Relaxed structures from a DFT study of an adlayer of Me-amd on Rh(111)

They can include metastable forms and reference structures, such as a clean host or a free molecule. Learned potentials proposed many of the starting structures, and made any amorphous part.

A slab (C12H27N6Rh100), relaxed in rev-vdW-DF2 with the first 50 atoms held:
145
Lattice="13.4753 0 0 -6.7377 11.67 0 0 0 25" pbc="T T F"
Rh 0 1.556 6
Rh 2.695 1.556 6
Rh 5.39 1.556 6
Rh 8.085 1.556 6
Rh 10.78 1.556 6
Rh -1.347 3.89 6
Rh 1.348 3.89 6
Rh 4.043 3.89 6
Rh 6.738 3.89 6
Rh 9.433 3.89 6
Rh -2.695 6.224 6
Rh 0 6.224 6
Rh 2.695 6.224 6
Rh 5.39 6.224 6
Rh 8.085 6.224 6
Rh -4.043 8.558 6
Rh -1.347 8.558 6
Rh 1.348 8.558 6
Rh 4.043 8.558 6
Rh 6.738 8.558 6
Rh -5.39 10.892 6
Rh -2.695 10.892 6
Rh 0 10.892 6
Rh 2.695 10.892 6
Rh 5.39 10.892 6
Rh 1.348 0.778 8.2
Rh 4.043 0.778 8.2
Rh 6.738 0.778 8.2
Rh 9.433 0.778 8.2
Rh 12.128 0.778 8.2
Rh 0 3.112 8.2
Rh 2.695 3.112 8.2
Rh 5.39 3.112 8.2
Rh 8.085 3.112 8.2
Rh 10.78 3.112 8.2
Rh -1.347 5.446 8.2
Rh 1.348 5.446 8.2
Rh 4.043 5.446 8.2
Rh 6.738 5.446 8.2
Rh 9.433 5.446 8.2
Rh -2.695 7.78 8.2
Rh 0 7.78 8.2
Rh 2.695 7.78 8.2
Rh 5.39 7.78 8.2
Rh 8.085 7.78 8.2
Rh -4.043 10.114 8.2
Rh -1.347 10.114 8.2
Rh 1.348 10.114 8.2
Rh 4.043 10.114 8.2
Rh 6.738 10.114 8.2
Rh 1.352 2.334 10.348
Rh 8.083 4.665 10.349
Rh -0.001 9.339 10.349
Rh 5.391 9.335 10.35
Rh 2.697 0.004 10.378
Rh 4.046 2.346 10.374
Rh 6.748 2.322 10.375
Rh 9.418 2.322 10.379
Rh 12.121 2.325 10.356
Rh 0.004 4.668 10.354
Rh 2.714 4.659 10.377
Rh 5.393 4.665 10.38
Rh 10.779 4.664 10.353
Rh -4.045 7.011 10.353
Rh -1.348 7.005 10.353
Rh 1.36 7.001 10.356
Rh 4.06 6.995 10.382
Rh 6.727 6.995 10.377
Rh -5.392 9.351 10.384
Rh -2.696 9.354 10.379
Rh 2.694 9.351 10.383
Rh -6.724 11.664 10.374
Rh -1.36 11.668 10.373
Rh 1.343 11.667 10.374
Rh 4.031 11.662 10.384
Rh 0.002 1.576 12.515
Rh 2.688 1.58 12.509
Rh 5.389 1.555 12.503
Rh 10.814 1.579 12.521
Rh -1.339 3.897 12.528
Rh 1.331 3.897 12.52
Rh 6.766 3.884 12.505
Rh 9.451 3.9 12.521
Rh -2.691 6.216 12.528
Rh -0.005 6.225 12.527
Rh 2.665 6.241 12.519
Rh 8.104 6.214 12.515
Rh -4.043 8.516 12.519
Rh -1.344 8.536 12.519
Rh 1.33 8.545 12.521
Rh 4.042 8.56 12.515
Rh 6.737 8.553 12.517
Rh -0.017 10.871 12.504
Rh 5.397 10.893 12.51
Rh 8.097 1.552 12.64
Rh 4.039 3.9 12.64
Rh -5.38 10.887 12.648
Rh -2.704 10.88 12.639
Rh 2.695 10.899 12.644
Rh 5.383 6.214 12.654
N 8.147 1.4 14.676
N 4.108 4.029 14.675
N 5.327 6.017 14.689
N -5.198 10.93 14.684
N -2.867 10.881 14.675
N 2.581 11.054 14.679
H 3.282 2.108 14.791
H 7.394 3.351 14.791
H 6.681 7.607 14.805
H 3.891 9.432 14.806
H -0.796 11.144 14.796
H 6.224 11.313 14.799
C 8.659 0.35 15.327
C 4.655 5.056 15.334
C -4.032 10.829 15.33
C 7.518 2.47 15.445
C 3.415 2.994 15.437
C -1.627 10.815 15.443
C 6.017 7.036 15.476
C 3.178 9.971 15.453
C 7.045 10.998 15.465
H 6.509 2.186 15.803
H 2.408 3.319 15.761
H 2.424 9.235 15.79
H -1.395 9.786 15.777
H 5.316 7.754 15.941
H 6.766 10.018 15.895
H 0.374 0.074 16.276
H 3.995 2.671 16.32
H 8.137 2.785 16.303
H 6.652 6.59 16.263
H 3.74 10.345 16.328
H -1.648 11.486 16.32
C 8.486 0.243 16.828
C 4.502 5.127 16.838
C -4.022 10.652 16.834
H 3.513 4.764 17.143
H -3.196 10 17.142
H 1.643 10.866 17.134
H 7.597 0.785 17.165
H 4.612 6.152 17.205
H -4.955 10.203 17.188
H 5.258 4.504 17.345
H -3.896 11.619 17.349
H 9.357 0.661 17.36

A slab (C12H27N6Rh100), relaxed in rev-vdW-DF2 with the first 50 atoms held:
145
Lattice="13.4753 0 0 -6.7377 11.67 0 0 0 25" pbc="T T F"
Rh 0 1.556 6
Rh 2.695 1.556 6
Rh 5.39 1.556 6
Rh 8.085 1.556 6
Rh 10.78 1.556 6
Rh -1.347 3.89 6
Rh 1.348 3.89 6
Rh 4.043 3.89 6
Rh 6.738 3.89 6
Rh 9.433 3.89 6
Rh -2.695 6.224 6
Rh 0 6.224 6
Rh 2.695 6.224 6
Rh 5.39 6.224 6
Rh 8.085 6.224 6
Rh -4.043 8.558 6
Rh -1.347 8.558 6
Rh 1.348 8.558 6
Rh 4.043 8.558 6
Rh 6.738 8.558 6
Rh -5.39 10.892 6
Rh -2.695 10.892 6
Rh 0 10.892 6
Rh 2.695 10.892 6
Rh 5.39 10.892 6
Rh 1.348 0.778 8.2
Rh 4.043 0.778 8.2
Rh 6.738 0.778 8.2
Rh 9.433 0.778 8.2
Rh 12.128 0.778 8.2
Rh 0 3.112 8.2
Rh 2.695 3.112 8.2
Rh 5.39 3.112 8.2
Rh 8.085 3.112 8.2
Rh 10.78 3.112 8.2
Rh -1.347 5.446 8.2
Rh 1.348 5.446 8.2
Rh 4.043 5.446 8.2
Rh 6.738 5.446 8.2
Rh 9.433 5.446 8.2
Rh -2.695 7.78 8.2
Rh 0 7.78 8.2
Rh 2.695 7.78 8.2
Rh 5.39 7.78 8.2
Rh 8.085 7.78 8.2
Rh -4.043 10.114 8.2
Rh -1.347 10.114 8.2
Rh 1.348 10.114 8.2
Rh 4.043 10.114 8.2
Rh 6.738 10.114 8.2
Rh 1.352 2.333 10.349
Rh 8.084 4.665 10.348
Rh -0.001 9.339 10.349
Rh 5.391 9.336 10.35
Rh 2.698 0.005 10.373
Rh 4.047 2.349 10.377
Rh 6.747 2.322 10.373
Rh 9.418 2.323 10.379
Rh 12.121 2.324 10.355
Rh 0.004 4.667 10.354
Rh 2.714 4.659 10.377
Rh 5.394 4.664 10.375
Rh 10.779 4.664 10.353
Rh -4.046 7.012 10.356
Rh -1.349 7.004 10.352
Rh 1.359 7 10.356
Rh 4.059 6.995 10.38
Rh 6.726 6.994 10.38
Rh 2.694 9.349 10.377
Rh -5.391 9.352 10.383
Rh -2.697 9.354 10.379
Rh -6.722 11.663 10.378
Rh -1.361 11.667 10.377
Rh 1.345 11.667 10.378
Rh 4.03 11.661 10.385
Rh 0.001 1.576 12.517
Rh 2.689 1.581 12.508
Rh 5.392 1.556 12.506
Rh 10.815 1.578 12.52
Rh -1.34 3.895 12.528
Rh 1.332 3.897 12.52
Rh 6.764 3.886 12.501
Rh 9.45 3.901 12.521
Rh -2.691 6.215 12.528
Rh -0.006 6.223 12.526
Rh 2.664 6.241 12.52
Rh 8.104 6.214 12.519
Rh -4.043 8.517 12.521
Rh -1.346 8.534 12.517
Rh 1.33 8.545 12.516
Rh 4.039 8.561 12.511
Rh 6.739 8.554 12.517
Rh -0.018 10.872 12.508
Rh 5.398 10.893 12.512
Rh 8.101 1.552 12.641
Rh 4.043 3.902 12.644
Rh 5.387 6.221 12.647
Rh -5.378 10.891 12.648
Rh -2.698 10.883 12.637
Rh 2.696 10.901 12.647
N 8.18 1.412 14.676
N 4.138 4.041 14.68
N 5.316 6.054 14.68
N -2.851 10.883 14.675
N -5.182 10.958 14.681
N 2.568 11.039 14.684
H 2.818 2.421 14.793
H 6.912 3.07 14.8
H 6.097 7.99 14.806
H 3.28 9.075 14.798
H -0.801 10.465 14.775
H 6.216 10.767 14.81
C 8.808 0.43 15.331
C 4.797 5.007 15.33
C -4.012 10.998 15.328
C 7.625 2.524 15.441
C -1.611 10.807 15.442
C 3.508 2.975 15.453
C 5.969 7.106 15.454
C 3.123 9.938 15.467
C 7.062 11.05 15.46
H 5.43 0.125 15.84
H 0.129 0.411 15.811
H 4.25 2.248 15.837
H 8.404 3.245 15.755
H 6.978 6.806 15.795
H 4.101 10.191 15.917
H 7.072 2.178 16.333
H 2.912 3.368 16.295
H 5.365 7.418 16.325
H 2.432 9.61 16.264
H -1.679 10.082 16.272
H 7.065 10.364 16.325
C 8.959 0.53 16.834
C 4.968 4.916 16.832
C -4.013 11.184 16.831
H 1.926 0.2 17.136
H 9.131 1.57 17.137
H 5.936 5.33 17.139
H 4.92 3.878 17.177
H -3.062 11.592 17.186
H 3.065 11.602 17.192
H -4.183 10.225 17.349
H 8.051 0.176 17.351
H 4.18 5.482 17.357

A slab (C12H27N6Rh100), relaxed in rev-vdW-DF2 with the first 50 atoms held:
145
Lattice="13.4753 0 0 -6.7377 11.67 0 0 0 25" pbc="T T F"
Rh 0 1.556 6
Rh 2.695 1.556 6
Rh 5.39 1.556 6
Rh 8.085 1.556 6
Rh 10.78 1.556 6
Rh -1.347 3.89 6
Rh 1.348 3.89 6
Rh 4.043 3.89 6
Rh 6.738 3.89 6
Rh 9.433 3.89 6
Rh -2.695 6.224 6
Rh 0 6.224 6
Rh 2.695 6.224 6
Rh 5.39 6.224 6
Rh 8.085 6.224 6
Rh -4.043 8.558 6
Rh -1.347 8.558 6
Rh 1.348 8.558 6
Rh 4.043 8.558 6
Rh 6.738 8.558 6
Rh -5.39 10.892 6
Rh -2.695 10.892 6
Rh 0 10.892 6
Rh 2.695 10.892 6
Rh 5.39 10.892 6
Rh 1.348 0.778 8.2
Rh 4.043 0.778 8.2
Rh 6.738 0.778 8.2
Rh 9.433 0.778 8.2
Rh 12.128 0.778 8.2
Rh 0 3.112 8.2
Rh 2.695 3.112 8.2
Rh 5.39 3.112 8.2
Rh 8.085 3.112 8.2
Rh 10.78 3.112 8.2
Rh -1.347 5.446 8.2
Rh 1.348 5.446 8.2
Rh 4.043 5.446 8.2
Rh 6.738 5.446 8.2
Rh 9.433 5.446 8.2
Rh -2.695 7.78 8.2
Rh 0 7.78 8.2
Rh 2.695 7.78 8.2
Rh 5.39 7.78 8.2
Rh 8.085 7.78 8.2
Rh -4.043 10.114 8.2
Rh -1.347 10.114 8.2
Rh 1.348 10.114 8.2
Rh 4.043 10.114 8.2
Rh 6.738 10.114 8.2
Rh 1.349 2.34 10.348
Rh 8.087 4.667 10.348
Rh 5.387 9.335 10.349
Rh 2.697 0.004 10.354
Rh 5.392 0.004 10.355
Rh 13.471 0.004 10.352
Rh -1.353 2.348 10.38
Rh 6.748 2.328 10.376
Rh 9.419 2.326 10.377
Rh 4.049 2.355 10.382
Rh -2.679 4.657 10.378
Rh 0.004 4.669 10.373
Rh 2.708 4.661 10.372
Rh 5.392 4.666 10.376
Rh -4.037 6.997 10.357
Rh -1.328 6.991 10.382
Rh 1.345 6.992 10.379
Rh 4.053 6.996 10.376
Rh 6.722 6.992 10.381
Rh -2.693 9.332 10.354
Rh 0.001 9.336 10.351
Rh 2.692 9.346 10.377
Rh 8.083 9.333 10.355
Rh 1.348 11.669 10.382
Rh 4.029 11.665 10.379
Rh 0.017 1.542 12.518
Rh 2.693 1.54 12.519
Rh 5.384 1.536 12.512
Rh 10.808 1.565 12.507
Rh 1.36 3.872 12.503
Rh 6.76 3.886 12.503
Rh 9.428 3.904 12.516
Rh -2.725 6.243 12.524
Rh 2.683 6.237 12.509
Rh 8.097 6.227 12.518
Rh -4.047 8.563 12.526
Rh -1.362 8.567 12.524
Rh 1.336 8.565 12.512
Rh 4.044 8.563 12.51
Rh 6.745 8.569 12.518
Rh -5.388 10.891 12.53
Rh -2.701 10.886 12.528
Rh -0.033 10.875 12.523
Rh 5.413 10.892 12.518
Rh 8.096 1.546 12.642
Rh -1.342 3.899 12.642
Rh 4.043 3.893 12.646
Rh -0.008 6.225 12.642
Rh 5.386 6.222 12.65
Rh 2.701 10.9 12.643
N 8.176 1.395 14.679
N -1.23 4.041 14.674
N 4.087 4.077 14.684
N -0.01 6.028 14.673
N 5.322 6.056 14.683
N 2.647 11.07 14.679
H 2.666 2.545 14.813
H 10.844 2.499 14.819
H 6.796 2.959 14.796
H 0.751 7.969 14.83
H 6.149 7.975 14.822
H 3.458 9.146 14.811
C 8.854 0.442 15.329
C -0.514 4.97 15.317
C 4.778 5.021 15.332
C 11.615 2.976 15.447
C 0.691 7.052 15.44
C 3.334 10.038 15.45
C 7.522 2.448 15.45
C 3.409 3.041 15.459
C 6.016 7.083 15.456
H -1.139 2.187 15.735
H 1.73 6.751 15.68
H 4.106 2.257 15.81
H 8.238 3.214 15.806
H 7.025 6.755 15.768
H 4.346 10.357 15.766
H 6.963 2.042 16.311
H 2.865 3.459 16.325
H 5.44 7.392 16.346
H 2.755 9.73 16.338
H 11.115 3.362 16.353
H 0.159 7.312 16.371
C 9.04 0.545 16.828
C -0.261 4.816 16.802
C 4.964 4.916 16.832
H 10.023 0.159 17.124
H -0.254 3.759 17.091
H 0.707 5.248 17.079
H 5.953 5.289 17.125
H 8.97 1.583 17.168
H 4.879 3.879 17.172
H -1.038 5.324 17.398
H 4.211 5.513 17.374
H 1.538 11.63 17.366

A slab (C16H36N8Rh100), relaxed in rev-vdW-DF2 with the first 50 atoms held:
160
Lattice="13.4753 0 0 -6.7377 11.67 0 0 0 25" pbc="T T F"
Rh 0 1.556 6
Rh 2.695 1.556 6
Rh 5.39 1.556 6
Rh 8.085 1.556 6
Rh 10.78 1.556 6
Rh -1.347 3.89 6
Rh 1.348 3.89 6
Rh 4.043 3.89 6
Rh 6.738 3.89 6
Rh 9.433 3.89 6
Rh -2.695 6.224 6
Rh 0 6.224 6
Rh 2.695 6.224 6
Rh 5.39 6.224 6
Rh 8.085 6.224 6
Rh -4.043 8.558 6
Rh -1.347 8.558 6
Rh 1.348 8.558 6
Rh 4.043 8.558 6
Rh 6.738 8.558 6
Rh -5.39 10.892 6
Rh -2.695 10.892 6
Rh 0 10.892 6
Rh 2.695 10.892 6
Rh 5.39 10.892 6
Rh 1.348 0.778 8.2
Rh 4.043 0.778 8.2
Rh 6.738 0.778 8.2
Rh 9.433 0.778 8.2
Rh 12.128 0.778 8.2
Rh 0 3.112 8.2
Rh 2.695 3.112 8.2
Rh 5.39 3.112 8.2
Rh 8.085 3.112 8.2
Rh 10.78 3.112 8.2
Rh -1.347 5.446 8.2
Rh 1.348 5.446 8.2
Rh 4.043 5.446 8.2
Rh 6.738 5.446 8.2
Rh 9.433 5.446 8.2
Rh -2.695 7.78 8.2
Rh 0 7.78 8.2
Rh 2.695 7.78 8.2
Rh 5.39 7.78 8.2
Rh 8.085 7.78 8.2
Rh -4.043 10.114 8.2
Rh -1.347 10.114 8.2
Rh 1.348 10.114 8.2
Rh 4.043 10.114 8.2
Rh 6.738 10.114 8.2
Rh 1.349 2.336 10.342
Rh 8.087 4.667 10.345
Rh -0.001 9.336 10.345
Rh 5.391 9.336 10.346
Rh 2.698 0.004 10.372
Rh -1.352 2.343 10.379
Rh 4.047 2.35 10.375
Rh 6.748 2.323 10.373
Rh 9.421 2.326 10.374
Rh -2.678 4.655 10.374
Rh 0.004 4.668 10.371
Rh 2.709 4.66 10.369
Rh 5.393 4.666 10.375
Rh -4.037 7.008 10.355
Rh -1.331 6.993 10.376
Rh 1.344 6.991 10.377
Rh 4.054 6.996 10.375
Rh 6.724 6.995 10.379
Rh -2.696 9.35 10.377
Rh 2.693 9.348 10.375
Rh -5.391 9.352 10.381
Rh -6.724 11.666 10.376
Rh -1.361 11.666 10.376
Rh 1.347 11.668 10.376
Rh 4.033 11.665 10.379
Rh 0.011 1.561 12.509
Rh 2.694 1.577 12.505
Rh 5.391 1.556 12.504
Rh 10.805 1.564 12.507
Rh 1.36 3.879 12.502
Rh 6.76 3.887 12.5
Rh 9.428 3.901 12.512
Rh -2.724 6.233 12.521
Rh 2.683 6.239 12.506
Rh 8.095 6.217 12.517
Rh -4.05 8.523 12.519
Rh -1.353 8.549 12.511
Rh 1.337 8.561 12.506
Rh 4.041 8.563 12.508
Rh 6.736 8.556 12.515
Rh -0.017 10.877 12.505
Rh 5.398 10.89 12.509
Rh 8.097 1.551 12.643
Rh -1.344 3.897 12.645
Rh 4.045 3.899 12.645
Rh -0.009 6.222 12.642
Rh -2.698 10.883 12.638
Rh 5.385 6.222 12.651
Rh -5.378 10.89 12.652
Rh 2.697 10.9 12.654
N 8.166 1.41 14.686
N -1.246 4.05 14.681
N 4.097 4.06 14.688
N -0.011 6.027 14.677
N 5.303 6.057 14.689
N -5.174 10.94 14.689
N -2.842 10.881 14.68
N 2.589 11.056 14.698
H 2.743 2.468 14.799
H 10.816 2.518 14.821
H 6.842 3.024 14.794
H 0.782 7.954 14.827
H 6.112 7.98 14.815
H 3.375 9.121 14.818
H -0.778 10.535 14.761
H 6.222 10.783 14.811
C 8.803 0.435 15.343
C -0.523 4.974 15.322
C 4.768 5.017 15.338
C -4.003 10.972 15.336
C 7.555 2.494 15.448
C 0.709 7.039 15.44
C -1.601 10.809 15.445
C 3.446 3.005 15.459
C 11.568 3.01 15.46
C 5.971 7.098 15.462
C 3.182 9.979 15.485
C 7.076 10.989 15.477
H 1.745 6.723 15.676
H -1.202 2.225 15.796
H 4.171 2.259 15.84
H 8.299 3.24 15.791
H 6.977 6.784 15.801
H 5.407 0.113 15.899
H 0.166 0.319 15.922
H 4.149 10.267 15.937
H -1.641 10.037 16.235
H 6.989 2.121 16.322
H 2.861 3.406 16.307
H 11.042 3.424 16.34
H 5.375 7.418 16.336
H 2.505 9.63 16.286
H 7.066 10.232 16.284
H 0.186 7.307 16.376
C 8.941 0.522 16.849
C -0.269 4.821 16.808
C 4.937 4.926 16.841
C -4.008 11.113 16.843
H -0.302 3.768 17.106
H 0.718 5.217 17.074
H 5.916 5.315 17.145
H 9.857 0.026 17.191
H 1.947 0.143 17.164
H 8.978 1.565 17.182
H 4.862 3.89 17.189
H -3.05 11.482 17.22
H -4.214 10.145 17.33
H 8.09 0.037 17.358
H -1.02 5.365 17.405
H 4.167 5.515 17.369

A slab (C16H36N8Rh100), relaxed in rev-vdW-DF2 with the first 50 atoms held:
160
Lattice="13.4753 0 0 -6.7377 11.67 0 0 0 25" pbc="T T F"
Rh 0 1.556 6
Rh 2.695 1.556 6
Rh 5.39 1.556 6
Rh 8.085 1.556 6
Rh 10.78 1.556 6
Rh -1.347 3.89 6
Rh 1.348 3.89 6
Rh 4.043 3.89 6
Rh 6.738 3.89 6
Rh 9.433 3.89 6
Rh -2.695 6.224 6
Rh 0 6.224 6
Rh 2.695 6.224 6
Rh 5.39 6.224 6
Rh 8.085 6.224 6
Rh -4.043 8.558 6
Rh -1.347 8.558 6
Rh 1.348 8.558 6
Rh 4.043 8.558 6
Rh 6.738 8.558 6
Rh -5.39 10.892 6
Rh -2.695 10.892 6
Rh 0 10.892 6
Rh 2.695 10.892 6
Rh 5.39 10.892 6
Rh 1.348 0.778 8.2
Rh 4.043 0.778 8.2
Rh 6.738 0.778 8.2
Rh 9.433 0.778 8.2
Rh 12.128 0.778 8.2
Rh 0 3.112 8.2
Rh 2.695 3.112 8.2
Rh 5.39 3.112 8.2
Rh 8.085 3.112 8.2
Rh 10.78 3.112 8.2
Rh -1.347 5.446 8.2
Rh 1.348 5.446 8.2
Rh 4.043 5.446 8.2
Rh 6.738 5.446 8.2
Rh 9.433 5.446 8.2
Rh -2.695 7.78 8.2
Rh 0 7.78 8.2
Rh 2.695 7.78 8.2
Rh 5.39 7.78 8.2
Rh 8.085 7.78 8.2
Rh -4.043 10.114 8.2
Rh -1.347 10.114 8.2
Rh 1.348 10.114 8.2
Rh 4.043 10.114 8.2
Rh 6.738 10.114 8.2
Rh 6.737 2.336 10.349
Rh 9.432 2.338 10.346
Rh 2.695 4.669 10.347
Rh 5.389 4.67 10.348
Rh 0.002 9.335 10.342
Rh -1.341 2.345 10.378
Rh 1.362 2.327 10.371
Rh 4.031 2.323 10.373
Rh -2.68 4.663 10.373
Rh 0.002 4.664 10.375
Rh 8.09 4.69 10.379
Rh -4.036 7.002 10.375
Rh -1.336 6.992 10.369
Rh 1.336 6.995 10.377
Rh 4.041 7.022 10.377
Rh 6.756 7.002 10.373
Rh -5.375 9.343 10.408
Rh -2.71 9.329 10.375
Rh 2.695 9.333 10.372
Rh 5.387 9.326 10.375
Rh -4.045 11.668 10.381
Rh -1.35 11.667 10.35
Rh 1.365 11.659 10.375
Rh 4.031 11.664 10.375
Rh 6.742 11.658 10.369
Rh -0.019 1.569 12.501
Rh 5.407 1.552 12.516
Rh 8.078 1.561 12.514
Rh 10.769 1.562 12.512
Rh 1.372 3.888 12.507
Rh 4.051 3.895 12.515
Rh 6.73 3.877 12.518
Rh 9.421 3.877 12.51
Rh -2.697 6.22 12.498
Rh 2.701 6.208 12.514
Rh 5.378 6.21 12.508
Rh -1.33 8.566 12.502
Rh 1.326 8.552 12.505
Rh 6.723 8.565 12.505
Rh -2.663 10.893 12.514
Rh -0.01 10.889 12.514
Rh 5.391 10.916 12.502
Rh 2.693 1.554 12.642
Rh -1.354 3.893 12.646
Rh -0.003 6.215 12.646
Rh 8.078 6.22 12.64
Rh -4.038 8.547 12.64
Rh 4.041 8.561 12.638
Rh -5.4 10.918 12.645
Rh 2.697 10.887 12.65
N 2.575 1.426 14.683
N -1.268 4.048 14.687
N -0.085 6.058 14.687
N 8.222 6.355 14.681
N -3.911 8.262 14.666
N 3.971 8.711 14.681
N 2.741 10.693 14.689
N -5.511 11.196 14.674
H 8.629 0.929 14.838
H 10.843 2.47 14.817
H 4.07 2.877 14.847
H 5.403 7.196 14.799
H 0.708 7.987 14.835
H 6.999 9.351 14.832
H 6.744 4.892 14.886
H -2.987 10.13 14.853
C 1.774 0.564 15.316
C -0.579 4.995 15.332
C 9.053 7.201 15.3
C 3.273 9.648 15.332
C 4.65 7.673 15.448
C -3.062 9.184 15.413
C 7.112 10.278 15.418
C 8.77 0.035 15.466
C 3.25 2.464 15.457
C 11.586 2.975 15.457
C 7.596 5.291 15.459
C 0.615 7.079 15.456
H -2.033 8.795 15.533
H 8.287 4.444 15.639
H 6.096 10.691 15.578
H 2.574 3.305 15.707
H 1.641 6.761 15.727
H -1.156 2.207 15.771
H 3.959 6.875 15.782
H 1.023 11.364 15.771
H 11.053 3.355 16.347
H 5.182 8.08 16.328
H 9.335 0.342 16.364
H 3.696 2.064 16.384
H 7.21 5.657 16.427
H 0.071 7.359 16.376
H -3.478 9.419 16.409
H 7.549 10 16.395
C 9.436 6.944 16.744
C 1.468 0.766 16.786
C -0.339 4.863 16.822
C 3.069 9.528 16.829
H -3.021 7.299 16.942
H 0.436 0.467 17.011
H 9.401 5.872 16.97
H 1.586 1.816 17.075
H -0.398 3.818 17.144
H 0.655 5.244 17.088
H 2.065 9.871 17.108
H 3.179 8.493 17.166
H 2.135 0.163 17.425
H -1.081 5.437 17.405
H 8.759 7.458 17.446
H 3.795 10.145 17.386

A slab (C16H36N8Rh100), relaxed in rev-vdW-DF2 with the first 50 atoms held:
160
Lattice="13.4753 0 0 -6.7377 11.67 0 0 0 25" pbc="T T F"
Rh 0 1.556 6
Rh 2.695 1.556 6
Rh 5.39 1.556 6
Rh 8.085 1.556 6
Rh 10.78 1.556 6
Rh -1.347 3.89 6
Rh 1.348 3.89 6
Rh 4.043 3.89 6
Rh 6.738 3.89 6
Rh 9.433 3.89 6
Rh -2.695 6.224 6
Rh 0 6.224 6
Rh 2.695 6.224 6
Rh 5.39 6.224 6
Rh 8.085 6.224 6
Rh -4.043 8.558 6
Rh -1.347 8.558 6
Rh 1.348 8.558 6
Rh 4.043 8.558 6
Rh 6.738 8.558 6
Rh -5.39 10.892 6
Rh -2.695 10.892 6
Rh 0 10.892 6
Rh 2.695 10.892 6
Rh 5.39 10.892 6
Rh 1.348 0.778 8.2
Rh 4.043 0.778 8.2
Rh 6.738 0.778 8.2
Rh 9.433 0.778 8.2
Rh 12.128 0.778 8.2
Rh 0 3.112 8.2
Rh 2.695 3.112 8.2
Rh 5.39 3.112 8.2
Rh 8.085 3.112 8.2
Rh 10.78 3.112 8.2
Rh -1.347 5.446 8.2
Rh 1.348 5.446 8.2
Rh 4.043 5.446 8.2
Rh 6.738 5.446 8.2
Rh 9.433 5.446 8.2
Rh -2.695 7.78 8.2
Rh 0 7.78 8.2
Rh 2.695 7.78 8.2
Rh 5.39 7.78 8.2
Rh 8.085 7.78 8.2
Rh -4.043 10.114 8.2
Rh -1.347 10.114 8.2
Rh 1.348 10.114 8.2
Rh 4.043 10.114 8.2
Rh 6.738 10.114 8.2
Rh 1.35 2.336 10.345
Rh 8.088 4.666 10.342
Rh -0.001 9.335 10.344
Rh 5.391 9.336 10.346
Rh 2.698 0.003 10.373
Rh 4.047 2.349 10.376
Rh 6.748 2.322 10.37
Rh 9.422 2.327 10.372
Rh 12.121 2.342 10.377
Rh -0.014 4.659 10.379
Rh 2.71 4.66 10.373
Rh 5.393 4.665 10.374
Rh 10.78 4.664 10.371
Rh -4.031 7 10.377
Rh -1.364 6.993 10.375
Rh 1.351 6.994 10.354
Rh 4.059 6.995 10.377
Rh 6.729 6.995 10.379
Rh -5.389 9.347 10.379
Rh -2.695 9.35 10.373
Rh 2.695 9.351 10.375
Rh -6.721 11.664 10.377
Rh -1.36 11.666 10.376
Rh 1.347 11.668 10.376
Rh 4.034 11.665 10.38
Rh 0.007 1.562 12.505
Rh 2.692 1.579 12.505
Rh 5.391 1.557 12.504
Rh 10.8 1.564 12.509
Rh 1.348 3.898 12.512
Rh 6.756 3.883 12.499
Rh 9.417 3.885 12.507
Rh 0.026 6.247 12.519
Rh 2.671 6.245 12.518
Rh 8.086 6.211 12.511
Rh -4.05 8.531 12.505
Rh -1.334 8.554 12.509
Rh 1.338 8.552 12.514
Rh 4.042 8.564 12.508
Rh 6.735 8.555 12.514
Rh -0.016 10.875 12.505
Rh 5.397 10.89 12.512
Rh 8.095 1.55 12.642
Rh -1.342 3.902 12.641
Rh 4.04 3.901 12.644
Rh -2.688 6.218 12.643
Rh -2.698 10.888 12.638
Rh 5.385 6.22 12.651
Rh -5.38 10.889 12.658
Rh 2.696 10.902 12.65
N 8.203 1.435 14.683
N -1.486 4.023 14.679
N 4.124 4.035 14.685
N -2.604 6.07 14.68
N 5.298 6.051 14.689
N -5.172 10.905 14.699
N -2.838 10.89 14.682
N 2.573 11.052 14.693
H -0.201 2.383 14.807
H 2.837 2.387 14.781
H 6.949 3.104 14.805
H -3.282 8.044 14.807
H 6.104 7.975 14.806
H 3.265 9.082 14.811
H -0.772 10.56 14.77
H 6.229 10.691 14.82
C 8.825 0.449 15.337
C -2.13 4.999 15.327
C 4.768 5.008 15.337
C -3.999 10.96 15.342
C 7.658 2.553 15.446
C -0.921 2.922 15.448
C -1.592 10.866 15.442
C 3.486 2.973 15.456
C 5.917 7.115 15.47
C -3.183 7.16 15.458
C 3.119 9.948 15.477
C 7.079 10.891 15.493
H 5.411 0.194 15.842
H 11.783 2.188 15.757
H 8.442 3.272 15.756
H 9.279 6.915 15.831
H 4.224 2.27 15.889
H 6.897 6.81 15.887
H 4.102 10.192 15.924
H 0.145 0.192 15.985
H 7.104 2.217 16.341
H -0.372 3.272 16.341
H 2.847 3.371 16.265
H -2.542 7.446 16.311
H 5.267 7.462 16.294
H 2.429 9.632 16.28
H -1.622 10.137 16.272
H 7.093 10.098 16.265
C 8.985 0.548 16.841
C -2.33 4.89 16.824
C 4.904 4.936 16.844
C -3.996 11.098 16.851
H 11.066 3.842 17.135
H 10.23 5.406 17.137
H 1.902 0.046 17.188
H 9.123 1.59 17.151
H 4.846 3.903 17.202
H 5.865 5.354 17.169
H -3.071 11.56 17.209
H 3.112 11.644 17.188
H 4.106 5.511 17.342
H -4.093 10.113 17.34
H 8.094 0.16 17.364
H -1.486 5.339 17.375
